Relaxed structures from a DFT study of Si substituting for Al at the coincidence interface of Al3Sc(111) with O-terminated α-quartz SiO2(0001)

They can include metastable forms and reference structures, such as a clean host or a free molecule. Learned potentials proposed many of the starting structures, and made any amorphous part.

A periodic cell (Al80Sc27Si), relaxed in r2SCAN:
108
Lattice="12.2598 0 0 0 12.2598 0 0 0 12.2598" pbc="T T T"
Sc 0.001 0.044 0.045
Sc 4.087 0 0
Sc 8.174 0.001 0
Al 2.063 2.043 0.001
Sc 0 4.043 0.044
Sc 4.088 4.087 0.001
Sc 8.174 4.086 0
Al 2.04 6.125 0.001
Al 6.131 6.131 0
Al 10.221 6.126 0
Sc 0.001 8.173 0.003
Sc 4.086 8.173 0
Sc 8.174 8.174 0.001
Al 2.04 10.222 0
Al 6.13 10.215 -0.001
Al 10.221 10.221 0.001
Al 2.064 0 2.044
Si 0.004 2.042 2.045
Al 4.09 2.043 2.044
Al 8.172 2.043 2.043
Al 2.063 4.086 2.043
Al 6.131 4.088 2.044
Al 10.197 4.088 2.043
Al 0.001 6.126 2.044
Al 4.088 6.131 2.044
Al 8.174 6.131 2.044
Al 2.043 8.173 2.044
Al 6.13 8.173 2.044
Al 10.218 8.174 2.044
Al 0.001 10.221 2.044
Al 4.088 10.215 2.044
Al 8.174 10.215 2.043
Al 6.131 12.258 2.043
Al 10.197 12.258 2.044
Sc 0.001 0.043 4.043
Sc 0.001 4.043 4.042
Sc 4.088 0 4.087
Sc 8.174 0 4.087
Al 2.063 2.043 4.087
Al 6.131 2.044 4.089
Al 10.197 2.043 4.089
Sc 4.088 4.086 4.087
Sc 8.174 4.087 4.087
Al 2.04 6.125 4.087
Al 6.131 6.131 4.088
Al 10.221 6.125 4.088
Sc 0.001 8.173 4.085
Sc 4.086 8.173 4.087
Sc 8.175 8.174 4.087
Al 2.04 10.222 4.087
Al 6.13 10.215 4.088
Al 10.222 10.221 4.087
Al 2.04 -0.001 6.125
Al 6.131 -0.001 6.132
Al 10.222 0 6.126
Al 0.001 2.043 6.126
Al 4.088 2.043 6.131
Al 8.174 2.044 6.132
Al 2.04 4.086 6.125
Al 6.131 4.087 6.131
Al 10.221 4.087 6.125
Al 0.001 6.12 6.121
Al 4.086 6.129 6.13
Al 8.176 6.13 6.13
Al 2.041 8.173 6.127
Al 6.131 8.173 6.131
Al 10.221 8.173 6.128
Al 0.001 10.226 6.121
Al 4.085 10.217 6.13
Al 8.176 10.217 6.13
Sc 0.001 0.002 8.174
Sc 4.086 0 8.173
Sc 8.175 0 8.174
Al 2.042 2.043 8.174
Al 6.13 2.043 8.174
Al 10.219 2.044 8.173
Sc 0.001 4.084 8.173
Sc 4.086 4.086 8.174
Sc 8.175 4.087 8.174
Al 2.041 6.127 8.174
Al 6.131 6.131 8.174
Al 10.221 6.127 8.174
Sc 0.001 8.173 8.174
Sc 4.08 8.173 8.173
Sc 8.181 8.173 8.174
Al 2.04 10.219 8.174
Al 6.13 10.216 8.174
Al 10.221 10.219 8.174
Al 2.04 0 10.222
Al 6.13 -0.001 10.216
Al 10.222 -0.001 10.222
Al 0.001 2.043 10.221
Al 4.088 2.043 10.216
Al 8.173 2.043 10.216
Al 2.039 4.087 10.222
Al 6.13 4.087 10.216
Al 10.222 4.087 10.222
Al 0.001 6.121 10.226
Al 4.085 6.13 10.217
Al 8.176 6.13 10.217
Al 2.041 8.173 10.219
Al 6.13 8.173 10.216
Al 10.22 8.174 10.22
Al 0.001 10.226 10.226
Al 4.085 10.217 10.217
Al 8.176 10.217 10.217
Al 6.131 2.043 12.258
Al 10.198 2.044 12.259

A periodic cell (Al59O48Sc20Si21), relaxed in r2SCAN with the first 24 atoms held:
148
Lattice="8.6688 5.0049 0 -8.6688 5.0049 0 -0.9895 0.6145 26.0755" pbc="T T T"
Si -1.861 3.516 21.544
Si -6.321 6.066 21.567
Si 2.376 6.011 21.687
Si -1.43 8.113 21.749
O 2.099 2.583 21.96
O -2.145 4.993 22.058
O 1.904 7.372 22.425
O -1.345 9.436 22.685
O -1.459 2.54 22.798
O 2.559 5.065 23.048
O -6.461 5.19 22.994
O -0.917 7.055 22.97
Al 2.22 3.282 23.623
Al -2.137 5.674 23.707
Al 2.312 8.431 23.849
Sc 6.624 5.895 24.072
Al -0.446 3.307 24.202
Sc 0.767 5.935 24.161
Al -0.732 8.459 24.285
Al -3.807 3.241 24.42
Al 3.835 5.717 24.376
Sc -4.898 5.806 24.434
Al -7.719 5.936 24.428
Al -3.647 8.241 24.405
Sc -1.056 3.62 0.39
Al 3.341 6.05 0.427
Sc 1.839 8.508 0.445
Al 0.366 1.088 0.51
Al 1.864 3.614 0.494
Al 0.388 6.063 0.5
Al -1.09 8.592 0.477
Al -3.94 3.571 0.645
Al -5.396 6.039 0.579
Al 6.202 6.045 0.573
Al -2.512 6.091 0.617
Sc 4.702 3.527 0.655
Al -1.03 1.919 2.86
Sc 1.854 1.915 2.88
Al -5.388 4.395 2.902
Al -2.471 4.388 2.9
Al 0.397 4.412 2.861
Al 3.273 4.419 2.899
Al 6.187 4.412 2.934
Al -3.926 6.893 2.94
Sc -1.031 6.929 2.879
Al 1.852 6.908 2.872
Sc 4.733 6.888 2.912
Al 0.413 9.423 2.871
Al -2.459 2.752 5.248
Al 0.421 2.762 5.242
Al -6.804 5.255 5.244
Al -1.021 5.263 5.244
Sc 7.653 5.266 5.244
Al 0.431 7.767 5.234
Al 3.315 2.763 5.253
Sc -3.912 5.24 5.273
Sc 1.867 5.269 5.257
Al 4.758 5.259 5.287
Al 3.317 7.746 5.271
Al -2.463 7.755 5.275
Al 0.4 1.075 7.61
Al -3.892 3.558 7.621
Sc -1.016 3.612 7.602
Al 1.863 3.631 7.601
Al -5.344 6.09 7.583
Al -2.48 6.081 7.625
Al 0.424 6.103 7.61
Al 6.212 6.095 7.628
Al -1.006 8.6 7.575
Sc 1.877 8.585 7.627
Sc 4.745 3.602 7.662
Al 3.324 6.099 7.67
Sc 1.904 1.993 9.828
Al -5.285 4.44 9.893
Al 6.381 4.498 9.94
Sc -1.001 6.941 9.91
Al -0.979 1.94 9.964
Al -3.854 6.894 9.957
Sc 4.773 6.938 10.027
Al -2.364 4.364 10.112
Al 0.452 4.464 10.053
Al 0.485 9.462 10.109
Al 3.292 4.458 10.225
Al 1.845 6.888 10.197
Si -6.485 5.479 11.873
Al 5.131 4.951 12.243
Al -2.48 7.641 12.16
Al 2.378 8.156 12.444
Al 2.264 2.957 12.469
Sc -3.955 4.831 12.453
Al -0.013 6.784 12.542
Sc -0.993 1.931 12.892
O 0.686 3.209 13.329
O -3.283 6.52 13.398
O -4.812 3.121 13.522
O 5.645 6.25 13.469
O -9.047 5.285 13.569
O 1.006 7.984 13.649
O -0.331 5.583 13.759
O 3.274 3.087 13.908
Si 4.541 6.963 14.44
Si 0.181 4.272 14.461
Si -4.294 7.129 14.533
Si 0.275 9.191 14.522
O -1.062 3.318 15.022
O 3.476 5.857 14.95
O -4.941 5.773 15.16
O -0.862 8.383 15.325
O 1.209 4.627 15.649
O -7.412 4.942 15.566
O -3.426 2.64 15.726
O -3.435 7.86 15.671
Si 2.531 5.386 16.194
Si -2.039 3.185 16.341
Si -6.061 5.457 16.281
Si -2.064 8.284 16.379
O -2.197 4.645 16.989
O 6.323 4.723 17.038
O 2.158 6.751 16.988
O -5.507 4.242 17.174
O 3.234 4.332 17.202
O -6.271 6.783 17.19
O -1.455 2.143 17.43
O -1.636 7.196 17.486
Si 2.762 7.901 17.954
Si 2.826 3.048 18.115
Si -1.725 5.719 18.114
Si 6.998 5.693 18.13
O 4.115 7.364 18.638
O -0.257 10.051 18.555
O -0.269 5.303 18.659
O 1.556 3.446 19.023
O -4.578 7.69 19.062
O 1.665 8.265 19.069
O -2.822 5.744 19.296
O 6.029 5.791 19.428
Si 0.57 9.261 19.699
Si 0.472 4.377 19.765
Si 4.845 6.77 19.944
Si -3.761 6.764 20.127
O -0.633 3.453 20.475
O -0.396 8.277 20.535
O -7.397 5.405 20.573
O -3.191 2.929 20.832
O 1.175 5.384 20.826
O 3.744 5.99 20.842
O -4.823 5.877 20.972
O -2.858 7.711 21.102

A periodic cell (Al59O48Sc20Si21), relaxed in r2SCAN with the first 24 atoms held:
148
Lattice="8.6688 5.0049 0 -8.6688 5.0049 0 -0.9895 0.6145 26.0755" pbc="T T T"
Si -1.861 3.516 21.544
Si -6.321 6.066 21.567
Si 2.376 6.011 21.687
Si -1.43 8.113 21.749
O 2.099 2.583 21.96
O -2.145 4.993 22.058
O 1.904 7.372 22.425
O -1.345 9.436 22.685
O -1.459 2.54 22.798
O 2.559 5.065 23.048
O -6.461 5.19 22.994
O -0.917 7.055 22.97
Al 2.22 3.282 23.623
Al -2.137 5.674 23.707
Al 2.312 8.431 23.849
Sc 6.624 5.895 24.072
Al -0.446 3.307 24.202
Sc 0.767 5.935 24.161
Al -0.732 8.459 24.285
Al -3.807 3.241 24.42
Al 3.835 5.717 24.376
Sc -4.898 5.806 24.434
Al -7.719 5.936 24.428
Al -3.647 8.241 24.405
Sc -1.075 3.61 0.396
Al 3.321 6.041 0.429
Sc 1.818 8.499 0.447
Al 0.345 1.078 0.512
Al 1.84 3.605 0.5
Al 0.365 6.055 0.5
Al -1.111 8.582 0.48
Al -3.962 3.557 0.642
Al -5.413 6.027 0.584
Al 6.18 6.036 0.576
Al -2.536 6.083 0.623
Sc 4.677 3.517 0.658
Al -1.069 1.902 2.864
Sc 1.815 1.897 2.885
Al -5.426 4.378 2.906
Al -2.51 4.371 2.905
Al 0.357 4.393 2.868
Al 3.231 4.401 2.904
Al 6.149 4.396 2.938
Al -3.964 6.877 2.946
Sc -1.071 6.912 2.886
Al 1.81 6.89 2.875
Sc 4.691 6.871 2.916
Al 0.371 9.407 2.874
Al 0.367 2.739 5.249
Al -6.856 5.231 5.246
Al 0.375 7.742 5.24
Al -2.515 2.732 5.254
Al 3.254 2.733 5.273
Sc -3.965 5.219 5.279
Al -1.077 5.234 5.257
Sc 1.809 5.244 5.265
Al 4.697 5.228 5.29
Sc 7.594 5.242 5.254
Al -2.523 7.728 5.281
Al 3.267 7.721 5.282
Al 0.334 1.045 7.598
Al -3.975 3.551 7.648
Sc -1.084 3.567 7.626
Al 1.801 3.593 7.622
Al -2.564 6.039 7.647
Al -5.427 6.057 7.605
Al 0.358 6.067 7.622
Al 6.127 6.063 7.61
Al -1.079 8.566 7.588
Sc 1.805 8.554 7.624
Sc 4.682 3.561 7.677
Al 3.253 6.063 7.682
Si -1.075 1.924 9.848
Sc 1.748 1.93 9.892
Al -5.436 4.372 9.944
Al 6.306 4.483 9.93
Sc -1.086 6.894 9.93
Al 0.395 4.452 10.049
Al -3.99 6.819 10.003
Sc 4.761 6.913 10.019
Al 0.361 9.401 9.995
Al -2.408 4.322 10.184
Al 3.229 4.425 10.222
Al 1.781 6.845 10.181
Al -6.993 5.408 12.117
Al 5.136 4.957 12.244
Al -2.548 7.623 12.165
Sc -0.843 1.943 12.55
Al 2.256 3.011 12.46
Sc -4.149 4.867 12.459
Al 2.46 7.969 12.466
Al -0.074 6.764 12.58
O 0.637 3.342 13.242
O -8.472 5.344 13.369
O 5.848 6.237 13.434
O -3.365 6.522 13.391
O -4.712 3.041 13.508
O 1.049 7.887 13.714
O -0.488 5.614 13.826
O 3.191 3.071 13.957
Si 4.731 6.932 14.418
Si 0.175 4.328 14.465
Si -4.342 7.138 14.548
Si 0.394 9.19 14.504
O 3.697 5.803 14.948
O -0.994 8.659 15.117
O -0.881 3.316 15.197
O -4.968 5.764 15.169
O 1.319 4.76 15.508
O -3.303 2.656 15.704
O -7.385 4.839 15.685
O -3.452 7.871 15.664
Si 2.638 5.432 16.131
Si -6.036 5.457 16.341
Si -2.058 8.343 16.294
Si -1.954 3.193 16.406
O 2.271 6.828 16.881
O -2.196 4.647 17.041
O 6.313 4.713 17.077
O 3.228 4.367 17.198
O -6.267 6.814 17.194
O -5.426 4.304 17.277
O -1.497 7.198 17.286
O -1.45 2.137 17.522
Si 2.815 7.912 17.952
Si 2.811 3.093 18.113
Si -1.684 5.792 18.065
Si 7.005 5.67 18.174
O 4.142 7.323 18.643
O -0.247 10.015 18.564
O -0.25 5.369 18.659
O 1.524 3.472 19
O 1.673 8.22 19.047
O -4.606 7.766 19.083
O -2.784 5.91 19.236
O 6.045 5.752 19.481
Si 0.59 9.222 19.698
Si 0.458 4.408 19.756
Si 4.86 6.748 19.962
Si -3.772 6.829 20.121
O -0.647 3.478 20.459
O -0.388 8.249 20.536
O -7.375 5.369 20.572
O -3.191 2.927 20.834
O 1.173 5.388 20.831
O -4.82 5.903 20.946
O 3.748 5.981 20.855
O -2.877 7.75 21.127

A periodic cell (Al59O48Sc20Si21), relaxed in r2SCAN with the first 24 atoms held:
148
Lattice="8.6688 5.0049 0 -8.6688 5.0049 0 -0.9895 0.6145 26.0755" pbc="T T T"
Si -1.861 3.516 21.544
Si -6.321 6.066 21.567
Si 2.376 6.011 21.687
Si -1.43 8.113 21.749
O 2.099 2.583 21.96
O -2.145 4.993 22.058
O 1.904 7.372 22.425
O -1.345 9.436 22.685
O -1.459 2.54 22.798
O 2.559 5.065 23.048
O -6.461 5.19 22.994
O -0.917 7.055 22.97
Al 2.22 3.282 23.623
Al -2.137 5.674 23.707
Al 2.312 8.431 23.849
Sc 6.624 5.895 24.072
Al -0.446 3.307 24.202
Sc 0.767 5.935 24.161
Al -0.732 8.459 24.285
Al -3.807 3.241 24.42
Al 3.835 5.717 24.376
Sc -4.898 5.806 24.434
Al -7.719 5.936 24.428
Al -3.647 8.241 24.405
Sc -1.094 3.555 0.401
Al 3.303 5.988 0.428
Sc 1.8 8.449 0.435
Al 0.326 1.027 0.507
Al 1.818 3.552 0.497
Al 0.345 6.003 0.491
Al -1.13 8.535 0.479
Al -3.983 3.502 0.629
Sc 4.654 3.459 0.634
Al -5.426 5.966 0.589
Al -2.548 6.033 0.616
Al 6.16 5.987 0.569
Al -1.099 1.807 2.861
Sc 1.784 1.806 2.876
Al -5.459 4.287 2.891
Al -2.538 4.282 2.895
Al 0.329 4.302 2.853
Al 3.205 4.309 2.884
Al 6.122 4.304 2.915
Al -3.993 6.786 2.926
Sc -1.098 6.817 2.875
Al 1.781 6.795 2.857
Sc 4.663 6.782 2.899
Al 0.34 9.316 2.863
Al -2.553 2.608 5.239
Al 0.322 2.606 5.24
Al 3.206 2.6 5.245
Al -6.897 5.113 5.239
Al -1.115 5.106 5.24
Sc 1.766 5.102 5.235
Sc 7.557 5.111 5.238
Al -2.553 7.599 5.248
Al 0.34 7.611 5.221
Al 3.218 7.604 5.245
Sc -4.005 5.099 5.255
Al 4.661 5.104 5.253
Al 0.299 0.891 7.622
Al -4.005 3.404 7.598
Sc -1.149 3.398 7.598
Al 1.728 3.402 7.629
Sc 4.637 3.413 7.591
Al -5.462 5.908 7.603
Al -2.593 5.895 7.627
Al 0.317 5.879 7.603
Al 3.187 5.892 7.597
Al 6.101 5.902 7.595
Al -1.122 8.4 7.565
Sc 1.775 8.398 7.586
Al -5.426 4.22 9.898
Al 6.148 4.225 9.896
Sc -1.112 6.707 9.938
Sc 4.629 6.718 9.938
Al 0.249 9.199 9.907
Al -1.137 1.671 10.035
Sc 1.785 1.651 10.001
Al 0.311 4.189 10.004
Al 3.177 4.155 9.998
Al -3.985 6.714 9.977
Al 1.715 6.738 10.018
Al -2.492 4.155 10.195
Si 2.972 5.782 11.931
Al -7.454 5.135 12.194
Al -2.437 7.634 12.188
Al 2.261 3.317 12.444
Al 5.371 5.173 12.353
Sc -4.268 4.851 12.459
Al 0.298 7.003 12.521
Sc -0.969 2.361 12.871
O 0.667 3.584 13.28
O -3.366 6.54 13.344
O 1.002 8.56 13.344
O 0.002 0.722 13.553
O -4.52 3.335 13.643
O 5.943 6.406 13.625
O 3.229 3.111 13.901
O -0.131 6.015 13.923
Si 0.267 4.596 14.502
Si 4.727 7.127 14.501
Si -4.32 7.186 14.512
Si 0.299 9.458 14.542
O 3.703 5.967 15.026
O -0.976 3.617 15.057
O -0.95 8.67 15.142
O -4.997 5.847 15.151
O -3.423 7.917 15.633
O 1.366 4.763 15.661
O -7.435 5.007 15.73
O -3.287 2.717 15.863
Si 2.679 5.538 16.205
Si -6.045 5.578 16.346
Si -2.058 8.425 16.299
Si -1.912 3.329 16.39
O 2.234 6.921 16.932
O 6.345 4.844 17.003
O -2.141 4.763 17.063
O -6.224 6.945 17.19
O -5.466 4.415 17.288
O 3.308 4.497 17.282
O -1.289 2.244 17.433
O -1.523 7.326 17.356
Si 2.796 8.022 17.97
Si 2.835 3.201 18.14
Si 7.043 5.797 18.105
Si -1.675 5.9 18.106
O -0.253 10.087 18.557
O -0.249 5.479 18.715
O 4.126 7.459 18.666
O 1.52 3.558 18.992
O -4.618 7.834 19.141
O 1.658 8.297 19.073
O -2.798 5.961 19.255
O 6.049 5.881 19.387
Si 0.553 9.28 19.699
Si 0.437 4.455 19.766
Si 4.838 6.804 19.944
Si -3.79 6.864 20.145
O -0.672 3.494 20.429
O -0.427 8.281 20.51
O -7.42 5.409 20.599
O 3.725 5.989 20.807
O -3.216 2.929 20.887
O 1.14 5.388 20.887
O -4.83 5.899 20.938
O -2.897 7.759 21.173

A periodic cell (Al59O48Sc20Si21), relaxed in r2SCAN with the first 24 atoms held:
148
Lattice="8.6688 5.0049 0 -8.6688 5.0049 0 -0.9895 0.6145 26.0755" pbc="T T T"
Si -1.861 3.516 21.544
Si -6.321 6.066 21.567
Si 2.376 6.011 21.687
Si -1.43 8.113 21.749
O 2.099 2.583 21.96
O -2.145 4.993 22.058
O 1.904 7.372 22.425
O -1.345 9.436 22.685
O -1.459 2.54 22.798
O 2.559 5.065 23.048
O -6.461 5.19 22.994
O -0.917 7.055 22.97
Al 2.22 3.282 23.623
Al -2.137 5.674 23.707
Al 2.312 8.431 23.849
Sc 6.624 5.895 24.072
Al -0.446 3.307 24.202
Sc 0.767 5.935 24.161
Al -0.732 8.459 24.285
Al -3.807 3.241 24.42
Al 3.835 5.717 24.376
Sc -4.898 5.806 24.434
Al -7.719 5.936 24.428
Al -3.647 8.241 24.405
Sc -1.086 3.601 0.398
Al 3.31 6.033 0.427
Sc 1.806 8.491 0.446
Al 0.334 1.069 0.511
Al 1.828 3.597 0.5
Al 0.353 6.046 0.498
Al -1.122 8.575 0.479
Al -3.975 3.545 0.636
Al -5.424 6.016 0.586
Al 6.168 6.028 0.576
Al -2.548 6.075 0.622
Sc 4.664 3.508 0.653
Al -1.09 1.887 2.867
Sc 1.791 1.881 2.884
Al -5.45 4.361 2.902
Al -2.53 4.355 2.903
Al 0.334 4.377 2.869
Al 3.21 4.386 2.899
Al 6.128 4.382 2.934
Al -3.986 6.862 2.94
Sc -1.091 6.895 2.882
Al 1.789 6.871 2.871
Sc 4.671 6.856 2.912
Al 0.348 9.392 2.872
Al -6.892 5.211 5.247
Al 0.345 7.715 5.234
Al -2.542 2.709 5.257
Al 0.331 2.715 5.26
Al 3.219 2.708 5.261
Sc -3.999 5.194 5.266
Al -1.107 5.208 5.253
Sc 1.78 5.215 5.263
Al 4.672 5.214 5.285
Sc 7.567 5.218 5.253
Al -2.55 7.705 5.268
Al 3.233 7.695 5.274
Al 0.289 1.015 7.632
Al -4.023 3.521 7.62
Sc 4.635 3.53 7.645
Al 1.755 3.567 7.628
Al -5.467 6.031 7.584
Al -2.602 6.02 7.607
Al 0.319 6.03 7.622
Al 6.09 6.038 7.62
Al -1.112 8.525 7.579
Sc 1.769 8.518 7.612
Sc -1.146 3.551 7.661
Al 3.212 6.032 7.676
Sc 1.789 1.925 9.897
Al -5.505 4.37 9.914
Al 6.229 4.398 9.862
Sc -1.156 6.784 9.924
Al -1.097 1.856 10.04
Al -4.004 6.832 9.978
Sc 4.688 6.951 10.008
Al 0.323 9.35 10.001
Si -2.457 4.274 10.081
Al 0.348 4.38 10.078
Al 3.251 4.418 10.215
Al 1.727 6.808 10.189
Al -6.993 5.409 12.098
Al 5.262 5.085 12.217
Al -2.524 7.684 12.157
Sc -4.052 4.897 12.292
Al 2.519 7.996 12.434
Al 2.286 3.007 12.455
Al -0.041 6.802 12.556
Sc -0.817 1.971 12.9
O 0.71 3.378 13.304
O -8.419 5.335 13.422
O -3.35 6.531 13.351
O -4.644 3.071 13.471
O 5.9 6.255 13.563
O 1.117 7.883 13.714
O -0.455 5.651 13.813
O 3.246 3.094 13.933
Si 4.714 6.971 14.45
Si 0.193 4.379 14.483
Si -4.304 7.141 14.527
Si 0.466 9.158 14.537
O 3.646 5.858 14.95
O -0.934 3.324 15.102
O -0.921 8.63 15.146
O -4.932 5.794 15.195
O 1.277 4.785 15.594
O -3.403 7.887 15.629
O -7.328 4.825 15.715
O -3.343 2.695 15.751
Si 2.624 5.472 16.161
Si -2.028 8.359 16.291
Si -1.958 3.217 16.385
Si -5.994 5.484 16.364
O 2.264 6.874 16.9
O -2.135 4.685 17
O 6.337 4.75 17.038
O 3.241 4.404 17.209
O -6.262 6.848 17.193
O -5.389 4.348 17.326
O -1.499 7.237 17.326
O -1.419 2.162 17.485
Si 2.825 7.95 17.972
Si 2.821 3.122 18.117
Si -1.674 5.814 18.07
Si 7.019 5.697 18.15
O 4.145 7.337 18.65
O -0.241 10.034 18.555
O -0.246 5.391 18.676
O 1.532 3.495 19.002
O -4.597 7.78 19.082
O 1.68 8.248 19.063
O -2.798 5.894 19.221
O 6.053 5.774 19.452
Si 0.582 9.241 19.701
Si 0.456 4.416 19.763
Si 4.861 6.749 19.962
Si -3.773 6.826 20.114
O -0.652 3.478 20.451
O -0.396 8.261 20.529
O -7.393 5.388 20.579
O -3.193 2.922 20.843
O 1.165 5.39 20.844
O 3.746 5.974 20.845
O -4.827 5.9 20.931
O -2.872 7.739 21.12

A periodic cell (Al59O48Sc20Si21), relaxed in r2SCAN with the first 24 atoms held:
148
Lattice="8.6688 5.0049 0 -8.6688 5.0049 0 -0.9895 0.6145 26.0755" pbc="T T T"
Si -1.861 3.516 21.544
Si -6.321 6.066 21.567
Si 2.376 6.011 21.687
Si -1.43 8.113 21.749
O 2.099 2.583 21.96
O -2.145 4.993 22.058
O 1.904 7.372 22.425
O -1.345 9.436 22.685
O -1.459 2.54 22.798
O 2.559 5.065 23.048
O -6.461 5.19 22.994
O -0.917 7.055 22.97
Al 2.22 3.282 23.623
Al -2.137 5.674 23.707
Al 2.312 8.431 23.849
Sc 6.624 5.895 24.072
Al -0.446 3.307 24.202
Sc 0.767 5.935 24.161
Al -0.732 8.459 24.285
Al -3.807 3.241 24.42
Al 3.835 5.717 24.376
Sc -4.898 5.806 24.434
Al -7.719 5.936 24.428
Al -3.647 8.241 24.405
Sc -1.067 3.609 0.396
Al 3.329 6.041 0.429
Sc 1.826 8.499 0.448
Al 0.353 1.078 0.513
Al 1.849 3.606 0.498
Al 0.374 6.054 0.5
Al -1.103 8.583 0.479
Al -3.953 3.558 0.644
Al -5.405 6.027 0.583
Al 6.188 6.036 0.577
Al -2.527 6.083 0.621
Sc 4.688 3.519 0.659
Al -1.053 1.901 2.866
Sc 1.832 1.897 2.884
Al -5.413 4.378 2.908
Al -2.494 4.37 2.905
Al 0.373 4.393 2.869
Al 3.248 4.402 2.905
Al 6.164 4.396 2.939
Al -3.949 6.876 2.944
Sc -1.056 6.91 2.884
Al 1.826 6.888 2.875
Sc 4.708 6.872 2.919
Al 0.387 9.407 2.874
Al -6.835 5.23 5.249
Al 0.401 7.739 5.235
Al -2.491 2.731 5.262
Al 0.388 2.739 5.25
Al 3.28 2.731 5.268
Sc -3.941 5.213 5.277
Al -1.053 5.233 5.257
Sc 1.835 5.241 5.265
Al 4.725 5.232 5.295
Sc 7.618 5.242 5.257
Al -2.504 7.725 5.274
Al 3.284 7.721 5.291
Al 0.356 1.053 7.604
Sc -1.056 3.572 7.629
Al 1.829 3.588 7.625
Al -5.388 6.051 7.586
Al 0.385 6.06 7.619
Al 6.157 6.073 7.633
Al -1.061 8.555 7.551
Sc 1.813 8.559 7.643
Al -3.944 3.545 7.653
Sc 4.715 3.562 7.674
Al -2.53 6.033 7.653
Al 3.282 6.061 7.675
Sc 1.84 1.902 9.868
Al -5.391 4.374 9.919
Al 6.345 4.476 9.912
Sc -1.014 6.949 9.922
Si 0.392 9.431 9.888
Al -1.028 1.903 9.997
Al 0.412 4.431 10.048
Al -3.934 6.822 9.982
Sc 4.737 6.906 10.035
Al -2.414 4.351 10.208
Al 3.265 4.406 10.219
Al 1.819 6.807 10.177
Al -7.152 5.343 12.021
Al -2.543 7.626 12.15
Al 5.173 4.987 12.233
Al 2.222 2.948 12.447
Sc -4.261 4.913 12.445
Al 2.424 7.962 12.458
Al -0.076 6.732 12.577
Sc -0.974 1.989 12.867
O 0.648 3.31 13.3
O -8.57 5.305 13.328
O -3.369 6.53 13.379
O -4.763 3.056 13.522
O 5.778 6.22 13.541
O 1.022 7.873 13.722
O -0.477 5.603 13.844
O 3.193 3.081 13.922
Si 0.149 4.309 14.489
Si 4.62 6.937 14.46
Si -4.35 7.146 14.53
Si 0.354 9.174 14.486
O 3.557 5.822 14.958
O -1.007 3.274 15.085
O -5.001 5.767 15.126
O -1.022 8.645 15.124
O 1.223 4.693 15.622
O -7.431 4.881 15.638
O -3.477 7.855 15.674
O -3.402 2.644 15.755
Si 2.559 5.411 16.178
Si -6.065 5.455 16.303
Si -2.081 8.327 16.301
Si -2.014 3.171 16.38
O 2.198 6.795 16.945
O -2.174 4.636 17.007
O 6.293 4.696 17.085
O -5.47 4.275 17.212
O 3.218 4.353 17.206
O -6.272 6.799 17.183
O -1.509 7.184 17.288
O -1.452 2.119 17.468
Si 2.791 7.912 17.956
Si 2.807 3.07 18.114
Si -1.684 5.772 18.059
Si 6.996 5.668 18.161
O 4.134 7.348 18.636
O -0.254 10.022 18.558
O -0.251 5.353 18.656
O 1.522 3.451 19.005
O -4.603 7.741 19.073
O 1.68 8.254 19.068
O -2.793 5.875 19.223
O 6.039 5.775 19.464
Si 0.58 9.242 19.705
Si 0.461 4.397 19.757
Si 4.851 6.764 19.955
Si -3.768 6.808 20.115
O -0.649 3.471 20.457
O -0.392 8.258 20.533
O -7.394 5.393 20.576
O -3.195 2.935 20.832
O 1.177 5.383 20.825
O 3.743 5.988 20.843
O -4.824 5.891 20.939
O -2.868 7.733 21.11
